Relaxed point defects in ScRhAl5 (P4/mmm)

Each is one defect in a periodic cell, named by the atoms that it adds and removes. Nearby atoms may have rearranged, and its site needn't be the most stable one. Unless it was free, the lattice is the bulk crystal's, which may come from another functional.

One interstitial H atom (Al30HRh6Sc6), relaxed in r2SCAN with the lattice free:
43
Lattice="4.1888 -0.013 6.7094 4.2079 0.0073 -6.7213 8.3882 12.6102 -0.031" pbc="T T T"
Al 6.305 4.195 -4.77
Al 8.401 6.315 -4.758
Al 10.496 8.414 -4.753
Rh 8.424 4.218 -3.417
Rh 8.393 8.41 -3.391
Rh 12.597 12.597 -3.395
Al 6.299 4.371 -2.074
Al 6.304 0.003 -1.995
Al 4.206 2.097 -2.009
Al 8.424 6.31 -2.03
Al 10.491 8.417 -2.026
Al 8.38 10.501 -2.022
Al 12.607 10.501 -2.029
Al 10.509 12.563 -2.018
H 7.197 3.004 -1.147
Sc 4.206 -0.003 -0.002
Al 2.105 2.088 -0.009
Sc 4.195 4.205 -0.022
Sc 8.367 4.157 -0.047
Al 6.294 6.306 -0.02
Al 10.487 6.295 -0.031
Sc 8.392 8.402 -0.026
Sc 12.588 8.396 -0.035
Al 10.492 10.497 -0.025
Al 14.689 10.493 -0.037
Sc 8.392 12.589 -0.025
Al 6.251 2.037 0.09
Al 4.156 2.088 1.983
Al 8.399 2.079 1.985
Al 6.307 4.197 1.962
Al 8.394 6.29 1.964
Al 10.483 8.395 1.963
Al 8.39 10.492 1.966
Al 12.586 10.501 1.963
Al 10.489 12.588 1.967
Al 14.682 12.567 1.972
Rh 8.409 4.19 3.334
Rh 8.382 8.394 3.33
Rh 12.581 12.6 3.34
Al 4.354 2.079 4.661
Al 6.299 4.206 4.692
Al 8.349 6.305 4.695
Al 10.485 8.376 4.69

One interstitial B atom (Al50BRh10Sc10), relaxed in r2SCAN with the lattice free:
71
Lattice="-8.4356 4.1964 -6.7334 4.2174 8.3919 6.7334 4.2174 8.3919 -6.7334" pbc="T T T"
Rh -4.21 12.576 -10.095
Al -6.319 8.38 -8.787
Al -4.158 10.489 -8.745
Al 0.008 10.478 -8.728
Al -2.094 12.582 -8.736
Al 0 14.679 -8.728
Al -2.101 16.772 -8.716
Al -6.318 6.273 -6.728
B -6.319 8.38 -6.728
Sc -4.068 8.376 -6.728
Sc -0.012 8.373 -6.728
Sc 4.216 8.391 -6.728
Al -2.068 10.501 -6.728
Al 2.084 10.454 -6.728
Sc -4.2 12.564 -6.728
Sc 0.028 12.582 -6.728
Al -2.099 14.672 -6.728
Al 2.083 14.707 -6.728
Sc 0.007 16.789 -6.728
Al -6.321 4.232 -4.719
Al -4.16 6.266 -4.71
Al 0.016 6.277 -4.729
Al -6.319 8.38 -4.67
Al -2.071 8.377 -4.698
Al 2.11 8.373 -4.721
Al -4.158 10.489 -4.712
Al 0.008 10.478 -4.729
Al 4.173 10.466 -4.712
Al -2.094 12.582 -4.721
Al 2.087 12.578 -4.698
Al 0 14.679 -4.729
Al 4.176 14.689 -4.71
Al -2.101 16.772 -4.741
Al 2.113 16.793 -4.733
Al 0.003 18.875 -4.727
Rh -4.211 4.177 -3.367
Rh 0.006 4.183 -3.359
Rh -4.208 8.38 -3.365
Rh 0.009 8.386 -3.357
Rh -4.21 12.576 -3.362
Rh 0.006 12.569 -3.357
Rh 4.224 12.575 -3.365
Rh 0.009 16.772 -3.359
Rh 4.227 16.778 -3.367
Al -0.044 2.074 -2.012
Al -2.13 4.186 -2.025
Al -0.042 6.297 -2.014
Al 2.12 8.332 -2.005
Al -2.105 8.401 -1.991
Al -4.214 10.483 -1.997
Al 0.008 10.478 -1.999
Al 4.23 10.472 -1.997
Al -2.104 12.623 -2.005
Al 2.12 12.554 -1.991
Al 0.058 14.658 -2.013
Al 4.234 14.669 -1.995
Al 2.146 16.769 -2.025
Al 6.327 16.765 -2.002
Sc -0.134 4.188 0.005
Al 2.117 6.291 0.005
Sc 0.001 8.38 0.005
Al 2.119 10.447 0.005
Al -2.104 10.508 0.005
Sc 0.015 12.575 0.005
Sc 4.226 12.558 0.005
Al 2.15 14.64 0.005
Al 6.332 14.675 0.005
Al 2.12 8.332 2.014
Al 0.008 10.478 2.008
Al 4.23 10.472 2.006
Al 2.12 12.554 2.001

One interstitial C atom (Al50CRh10Sc10), relaxed in r2SCAN with the lattice free:
71
Lattice="-8.4241 4.1921 -6.7215 4.2127 8.3854 6.7215 4.2127 8.3854 -6.7215" pbc="T T T"
Rh -4.203 12.565 -10.086
Al -6.309 8.372 -8.728
Al -4.162 10.483 -8.735
Al 0.009 10.469 -8.719
Al -2.092 12.569 -8.725
Al -0.001 14.669 -8.725
Al -2.097 16.758 -8.718
Al -6.309 6.305 -6.725
C -6.309 8.372 -6.725
Sc -4.109 8.368 -6.725
Sc -0.004 8.363 -6.725
Al -2.068 10.484 -6.725
Al 2.086 10.454 -6.725
Sc -4.202 12.551 -6.725
Sc 0.021 12.575 -6.725
Al -2.096 14.661 -6.725
Al 2.082 14.687 -6.725
Sc 0.007 16.775 -6.725
Al -6.311 4.226 -4.716
Al -4.165 6.257 -4.714
Al 0.019 6.27 -4.725
Al -6.309 8.372 -4.721
Al -2.069 8.369 -4.713
Al 2.11 8.369 -4.724
Al -4.162 10.483 -4.715
Al 0.009 10.469 -4.731
Al 4.18 10.455 -4.715
Al -2.092 12.569 -4.724
Al 2.087 12.569 -4.713
Al -0.001 14.669 -4.725
Al 4.183 14.681 -4.714
Al -2.097 16.758 -4.731
Al 2.105 16.775 -4.723
Al 0.001 18.856 -4.723
Rh -4.203 4.173 -3.369
Rh -4.216 8.371 -3.392
Rh 0.008 8.38 -3.359
Rh -4.203 12.565 -3.364
Rh 0.01 12.558 -3.359
Rh 4.234 12.567 -3.392
Rh 4.221 16.765 -3.369
Rh 0.021 4.181 -3.336
Rh -0.003 16.757 -3.336
Al -2.126 4.184 -2.015
Al -0.03 6.296 -2.014
Al 2.116 8.326 -2.012
Al -2.108 8.39 -2.005
Al -4.211 10.471 -2.005
Al 0.009 10.469 -2.002
Al 4.229 10.467 -2.005
Al 2.126 12.548 -2.005
Al -2.098 12.612 -2.012
Al 0.048 14.642 -2.014
Al 4.231 14.655 -2.003
Al 2.144 16.754 -2.015
Al 6.323 16.754 -2.004
Sc -0.085 4.184 -0.003
Al 2.115 6.247 -0.003
Sc 0.006 8.37 -0.003
Al 2.12 10.442 -0.003
Al -2.102 10.496 -0.003
Sc 4.224 12.548 -0.003
Sc -4.204 12.579 -0.003
Sc 0.012 12.568 -0.003
Al 2.149 14.637 -0.003
Al 6.327 14.663 -0.003
Al 2.116 8.326 2.005
Al 0.009 10.469 1.995
Al 4.229 10.467 1.998
Al 2.126 12.548 1.998
Al 4.18 10.455 4.708

One interstitial N atom (Al50NRh10Sc10), relaxed in r2SCAN with the lattice free:
71
Lattice="-8.4108 4.1948 -6.711 4.2068 8.3924 6.711 4.2068 8.3924 -6.711" pbc="T T T"
Rh -4.196 12.575 -10.074
Al -6.299 8.378 -8.707
Al -2.108 8.384 -8.719
Al -4.204 10.473 -8.722
Al 0.01 10.477 -8.712
Al -2.094 12.597 -8.721
Al -2.092 16.771 -8.698
Al -6.298 6.283 -6.718
Al -2.122 6.298 -6.718
Sc -4.198 8.391 -6.718
Sc 0.012 8.381 -6.718
Al -2.098 10.489 -6.718
Al 2.117 10.465 -6.718
Sc -4.195 12.578 -6.718
Sc 0.007 12.573 -6.718
Al -2.091 14.696 -6.718
N -2.092 16.771 -6.718
Sc 0.099 16.77 -6.718
Al -6.296 4.187 -4.721
Al -4.206 6.288 -4.715
Al -0.004 6.297 -4.721
Al -6.299 8.378 -4.73
Al -2.108 8.384 -4.718
Al 2.114 8.358 -4.716
Al -4.204 10.473 -4.715
Al 0.01 10.477 -4.725
Al 4.223 10.481 -4.715
Al -2.094 12.597 -4.716
Al 2.128 12.571 -4.718
Al 0.023 14.657 -4.721
Al -2.092 16.771 -4.739
Al 2.139 16.769 -4.716
Al 0.026 18.883 -4.72
Rh -4.195 4.179 -3.355
Rh 0.03 4.184 -3.402
Rh 0.008 8.383 -3.371
Rh -4.196 12.575 -3.363
Rh 0.012 12.572 -3.371
Rh -0.01 16.77 -3.402
Rh 4.214 16.775 -3.355
Rh -4.217 8.378 -3.324
Rh 4.237 12.576 -3.324
Al -2.079 4.178 -2.008
Al -4.184 6.265 -2.005
Al 0.018 6.274 -2.01
Al -2.068 8.377 -2.01
Al 2.108 8.375 -2.005
Al -4.181 10.49 -2.006
Al 0.01 10.477 -2.004
Al 4.2 10.464 -2.006
Al -2.089 12.579 -2.005
Al 2.087 12.578 -2.01
Al 0.001 14.681 -2.01
Al 4.203 14.69 -2.005
Al 6.321 16.75 -2.01
Sc 0.011 4.172 -0.007
Al -2.065 6.265 -0.007
Al 2.11 6.279 -0.007
Sc 0.007 8.373 -0.007
Al -2.071 10.489 -0.007
Al 2.09 10.466 -0.007
Sc -4.196 12.571 -0.007
Sc 0.012 12.581 -0.007
Sc 4.128 12.577 -0.007
Al 6.318 14.651 -0.007
Al 0.018 6.274 1.996
Al 2.108 8.375 1.99
Al 0.01 10.477 1.989
Al 4.2 10.464 1.991
Al 2.087 12.578 1.995
Al 4.223 10.481 4.7

One interstitial F atom (Al50FRh10Sc10), relaxed in r2SCAN with the lattice free:
71
Lattice="-8.407 4.2017 6.7026 4.2154 8.4021 6.7183 4.1913 8.4242 -6.731" pbc="T T T"
Al 2.101 4.253 -2.031
Al 0.007 6.305 -2.014
Al 2.119 8.396 -2.015
Al 0.013 10.498 -2.022
Al 4.237 10.502 -2.029
Al 2.119 12.602 -2.023
Sc 0.024 4.197 -0.001
Al -2.09 6.299 -0.001
Al 2.114 6.315 -0.01
Sc 0.008 8.408 -0.017
Al -2.098 10.511 -0.018
Al 2.126 10.494 -0.027
Sc 0.06 12.549 -0.049
Sc 4.214 12.6 -0.018
Al 2.1 14.708 -0.019
Al 6.306 14.697 -0.026
Sc 8.365 16.79 -0.025
F -1.318 13.931 1.234
Al -0.031 2.087 1.982
Al -2.093 4.196 1.995
Al 2.118 4.239 1.983
Al -4.191 6.292 2.003
Al 0.012 6.296 1.984
Al -2.092 8.412 1.984
Al 2.121 8.386 1.993
Al -4.262 10.477 1.97
Al 0.048 10.486 2.006
Al 4.23 10.493 1.987
Al 2.117 12.563 1.997
Al 4.2 14.712 1.978
Al 6.316 16.813 1.989
Al -2.077 12.321 2.104
Al 0.29 14.688 2.106
Rh 0.017 4.187 3.348
Rh -4.199 8.394 3.344
Rh 0.013 8.381 3.347
Rh -4.176 12.602 3.317
Rh 4.215 12.615 3.326
Rh 0.015 16.791 3.321
Rh 4.225 16.813 3.347
Rh -4.19 4.189 3.369
Rh 0.075 12.534 3.451
Al -6.302 4.202 4.736
Al -4.204 6.298 4.738
Al 0.016 6.281 4.706
Al -2.088 8.387 4.701
Al 2.108 8.369 4.711
Al -4.166 10.512 4.691
Al 4.177 10.508 4.69
Al -2.077 12.626 4.739
Al 2.155 12.6 4.748
Al -0.01 14.691 4.742
Al -2.09 16.792 4.676
Al 2.115 16.79 4.695
Al 0.01 18.906 4.685
Al 0.027 10.452 4.752
Al -6.4 6.403 6.504
Sc 0.02 8.372 6.717
Sc -4.172 8.452 6.691
Al -2.08 10.5 6.707
Al 2.11 10.489 6.723
Sc -4.192 12.601 6.698
Sc 0.015 12.595 6.726
Al -2.084 14.7 6.709
Sc 0.017 16.808 6.694
Al -2.056 8.45 8.705
Al -4.193 10.499 8.705
Al 0.029 10.496 8.714
Al -2.078 12.593 8.724
Al -2.087 16.789 8.684
Rh -4.186 12.596 10.065

One interstitial O atom (Al50ORh10Sc10), relaxed in r2SCAN with the lattice free:
71
Lattice="-8.3986 4.1931 6.7037 4.2184 8.3992 6.7196 4.1938 8.4222 -6.7331" pbc="T T T"
Rh 4.213 8.445 -3.39
Al 2.094 4.264 -2.012
Al -0.014 6.328 -1.999
Al 2.098 8.435 -2.012
Al -0.011 10.519 -2.015
Al 4.214 10.534 -2.018
Al 2.099 12.631 -2.011
Al 6.293 12.61 -2.017
Sc 0.015 4.214 0.012
Al -2.107 6.323 0.01
Al 2.089 6.348 -0.008
Sc -0.013 8.439 -0.011
Sc 4.194 8.425 0.003
Al -2.123 10.545 -0.005
Al 2.1 10.53 -0.014
Sc 0.002 12.608 -0.034
Sc 4.196 12.625 -0.006
Al 6.282 14.718 -0.021
O -1.297 13.914 1.17
Al -0.068 2.126 1.993
Al -2.113 4.223 2.004
Al 2.086 4.279 1.993
Al -4.208 6.317 2.01
Al -0.009 6.324 1.99
Al -2.111 8.43 1.984
Al 2.093 8.423 1.995
Al -4.237 10.517 1.974
Al -0.005 10.527 2.02
Al 4.2 10.522 1.999
Al 2.09 12.618 2.021
Al 6.302 12.619 1.994
Al 4.188 14.726 1.992
Al 6.294 16.831 1.999
Al -2.053 12.504 2.076
Al 0.113 14.668 2.078
Rh -4.21 8.427 3.343
Rh -0.012 8.408 3.348
Rh -0.012 16.8 3.318
Rh -4.207 4.21 3.379
Rh -0.009 4.223 3.361
Rh 4.191 8.419 3.363
Rh 4.206 12.631 3.351
Rh 4.2 16.826 3.353
Rh 0.073 12.542 3.501
Al -6.332 4.221 4.732
Al -4.218 6.334 4.734
Al -0.02 6.31 4.717
Al -2.106 8.416 4.707
Al 2.08 8.394 4.712
Al -4.187 10.544 4.69
Al 4.18 10.52 4.713
Al -2.094 12.629 4.742
Al -0.005 14.712 4.745
Al 2.092 16.816 4.7
Al 0.008 10.463 4.772
Al 2.151 12.615 4.776
Al -6.369 6.383 6.584
Al -2.121 6.312 6.732
Sc 0.001 8.389 6.734
Sc 4.128 8.384 6.707
Sc -4.183 8.495 6.691
Al -2.097 10.52 6.719
Al 2.088 10.513 6.735
Sc -0.007 12.617 6.738
Al -2.099 14.719 6.718
Sc 0.002 16.83 6.703
Al -2.091 8.427 8.714
Al -4.206 10.517 8.713
Al 0.004 10.513 8.727
Al -2.094 12.617 8.732
Al -4.207 10.495 11.417
